Relaxed structures: I41/amd YSi2(001) on I-42d ZnSnP2(100)

4 cells of YSi2(001) on 1 of ZnSnP2(100), with [1-10] along [010]; the film is strained by +0.9% and +0.7% in the plane and −1.1% along its normal. The learned potential PET-MAD placed the film on the substrate, for up to three pairs of terminations. DFT then relaxed up to 6 Å on each side of the interface, with the rest of the substrate held and the rest of the film rigid, and the same atoms of each slab alone.

The interface (32 P, 32 Si, 16 Sn, 16 Y and 16 Zn atoms), relaxed in r2SCAN+rVV10:
112
Lattice="5.6306 0 0 0 11.2849 0 0 0 50.4" pbc="T T F"
P 1.908 7.796 7.101
P 3.415 9.414 7.072
Sn 2.365 0.152 8.486
Sn 5.529 8.641 8.524
Zn 2.511 6.189 8.698
Zn 0.534 2.205 8.965
P 1.469 4.253 9.716
P 4.263 1.264 9.901
P 4.208 7.052 9.992
P 1.33 9.898 10.192
Sn 2.878 2.81 11.329
Zn 2.808 8.47 11.35
Sn 0.032 5.601 11.371
Zn 5.595 11.284 11.418
P 4.223 9.874 12.653
P 1.285 1.411 12.776
P 1.531 7.053 12.776
P 4.223 4.232 12.899
Sn 2.815 0 14.184
Zn 0 2.821 14.184
Zn 2.815 5.642 14.184
Sn 0 8.464 14.184
P 1.408 4.232 15.469
P 4.346 1.411 15.592
P 4.1 7.053 15.592
P 1.408 9.874 15.715
Zn 0 0 16.999
Sn 2.815 2.821 16.999
Sn 0 5.642 16.999
Zn 2.815 8.464 16.999
P 4.223 9.874 18.284
P 1.285 1.411 18.407
P 1.531 7.053 18.407
P 4.223 4.232 18.53
Sn 2.815 0 19.815
Zn 0 2.821 19.815
Zn 2.815 5.642 19.815
Sn 0 8.464 19.815
P 1.408 4.232 21.099
P 4.346 1.411 21.222
P 4.1 7.053 21.222
P 1.408 9.874 21.345
Zn 0 0 22.63
Sn 2.815 2.821 22.63
Sn 0 5.642 22.63
Zn 2.815 8.464 22.63
P 4.223 9.874 23.915
P 1.308 1.375 24.031
P 1.545 7.047 24.035
P 4.204 4.24 24.164
Zn 5.625 2.79 25.359
Sn 0.008 8.46 25.432
Zn 2.791 5.641 25.482
Sn 2.828 11.267 25.484
P 1.32 4.183 26.684
P 4.402 1.431 26.846
P 4.108 7.081 26.842
P 1.415 9.836 27.009
Sn 2.896 2.942 28.19
Zn 5.628 11.26 28.238
Sn 5.619 5.654 28.268
Zn 2.812 8.426 28.303
P 1.544 1.264 29.642
Si 4.144 9.972 29.612
P 3.506 4.933 29.712
Si 1.927 6.624 29.672
Si 0.115 2.821 30.617
Si 5.574 8.392 30.672
Si 2.838 0.009 31.131
Y 2.97 2.839 31.769
Y 5.622 5.597 31.753
Y 2.737 8.435 31.759
Y 0.03 11.252 31.842
Si 2.833 5.625 32.754
Si 0.154 2.681 32.971
Si 5.559 8.538 33.008
Si 1.745 1.124 33.93
Si 4.292 4.231 34
Si 1.414 7.011 34.02
Si 3.959 10.086 33.952
Y 1.469 4.196 35.223
Y 4.229 7.03 35.242
Y 4.327 1.428 35.281
Y 1.381 9.817 35.301
Si 1.442 1.388 36.311
Si 4.257 4.209 36.311
Si 1.442 7.03 36.311
Si 4.257 9.851 36.311
Si 2.851 2.798 37.538
Si 0.036 5.619 37.538
Si 2.851 8.441 37.538
Si 0.036 11.262 37.538
Y 0.035 2.795 38.654
Y 2.851 5.617 38.654
Y 0.035 8.438 38.654
Y 2.851 11.259 38.654
Si 2.852 2.793 39.838
Si 0.036 5.614 39.838
Si 2.852 8.435 39.838
Si 0.036 11.257 39.838
Si 4.266 1.39 41.067
Si 1.451 4.211 41.067
Si 4.266 7.032 41.067
Si 1.451 9.854 41.067
Y 1.445 1.391 42.266
Y 4.261 4.212 42.266
Y 1.445 7.033 42.266
Y 4.261 9.854 42.266
Si 4.256 1.391 43.349
Si 1.441 4.212 43.349
Si 4.256 7.034 43.349
Si 1.441 9.855 43.349

The slab of I-42d ZnSnP2(100) alone (32 P, 16 Sn and 16 Zn atoms), relaxed in r2SCAN+rVV10:
64
Lattice="5.6306 0 0 0 11.2849 0 0 0 35.84" pbc="T T F"
P 1.908 7.796 6.629
P 3.415 9.414 6.6
Sn 2.365 0.152 8.014
Sn 5.529 8.641 8.051
Zn 2.511 6.189 8.226
Zn 0.534 2.205 8.493
P 1.469 4.253 9.244
P 4.263 1.264 9.428
P 4.208 7.052 9.52
P 1.33 9.898 9.72
Sn 2.878 2.81 10.857
Sn 0.032 5.601 10.898
Zn 2.808 8.47 10.878
Zn 5.595 11.284 10.946
P 4.223 9.874 12.181
P 1.285 1.411 12.304
P 1.531 7.053 12.304
P 4.223 4.232 12.427
Sn 2.815 0 13.712
Zn 0 2.821 13.712
Zn 2.815 5.642 13.712
Sn 0 8.464 13.712
P 1.408 4.232 14.996
P 4.346 1.411 15.119
P 4.1 7.053 15.119
P 1.408 9.874 15.242
Zn 0 0 16.527
Sn 2.815 2.821 16.527
Sn 0 5.642 16.527
Zn 2.815 8.464 16.527
P 4.223 9.874 17.811
P 1.285 1.411 17.935
P 1.531 7.053 17.935
P 4.223 4.232 18.058
Sn 2.815 0 19.342
Zn 0 2.821 19.342
Zn 2.815 5.642 19.342
Sn 0 8.464 19.342
P 1.408 4.232 20.627
P 4.346 1.411 20.75
P 4.1 7.053 20.75
P 1.408 9.874 20.873
Zn 0 0 22.157
Sn 2.815 2.821 22.157
Sn 0 5.642 22.157
Zn 2.815 8.464 22.157
P 4.223 9.874 23.442
P 1.272 1.388 23.57
P 1.501 7.111 23.588
P 4.259 4.216 23.668
Zn 2.871 5.663 24.879
Zn 0.018 2.817 24.996
Sn 5.542 8.483 25.043
Sn 2.781 11.227 24.981
P 1.503 4.265 26.115
P 4.247 1.411 26.341
P 4.163 6.906 26.442
P 1.355 9.89 26.653
Zn 2.263 7.823 27.398
Zn 0.339 0.565 27.608
Sn 2.926 3.006 27.785
Sn 0.435 5.785 27.814
P 0.924 2.159 29.215
P 5.032 3.788 29.252

The strained slab of I41/amd YSi2(001) alone (32 Si and 16 Y atoms), relaxed in r2SCAN+rVV10:
48
Lattice="5.6306 0 0 0 11.2849 0 0 0 25.92" pbc="T T F"
Si 0.021 2.805 6.592
Si 2.836 5.627 6.592
Si 0.021 8.448 6.592
Si 2.836 11.269 6.592
Y 2.836 2.805 7.713
Y 0.021 5.626 7.713
Y 2.836 8.448 7.713
Y 0.021 11.269 7.713
Si 0.022 2.805 8.854
Si 2.837 5.626 8.854
Si 0.022 8.448 8.854
Si 2.837 11.269 8.854
Si 1.429 1.393 10.06
Si 4.244 4.215 10.06
Si 1.428 7.036 10.06
Si 4.244 9.857 10.06
Y 4.244 1.394 11.256
Y 1.428 4.215 11.256
Y 4.244 7.037 11.256
Y 1.428 9.858 11.256
Si 1.428 1.395 12.343
Si 4.243 4.216 12.343
Si 1.428 7.037 12.343
Si 4.243 9.858 12.343
Si 2.837 2.805 13.57
Si 0.022 5.626 13.57
Si 2.837 8.447 13.57
Si 0.022 11.269 13.57
Y 0.022 2.802 14.686
Y 2.837 5.624 14.686
Y 0.022 8.445 14.686
Y 2.837 11.266 14.686
Si 2.838 2.8 15.87
Si 0.023 5.621 15.87
Si 2.838 8.443 15.87
Si 0.023 11.264 15.87
Si 4.253 1.397 17.099
Si 1.437 4.218 17.099
Si 4.253 7.039 17.099
Si 1.437 9.861 17.099
Y 1.432 1.398 18.297
Y 4.247 4.219 18.297
Y 1.432 7.04 18.297
Y 4.247 9.861 18.297
Si 4.243 1.398 19.381
Si 1.427 4.219 19.381
Si 4.243 7.041 19.381
Si 1.427 9.862 19.381
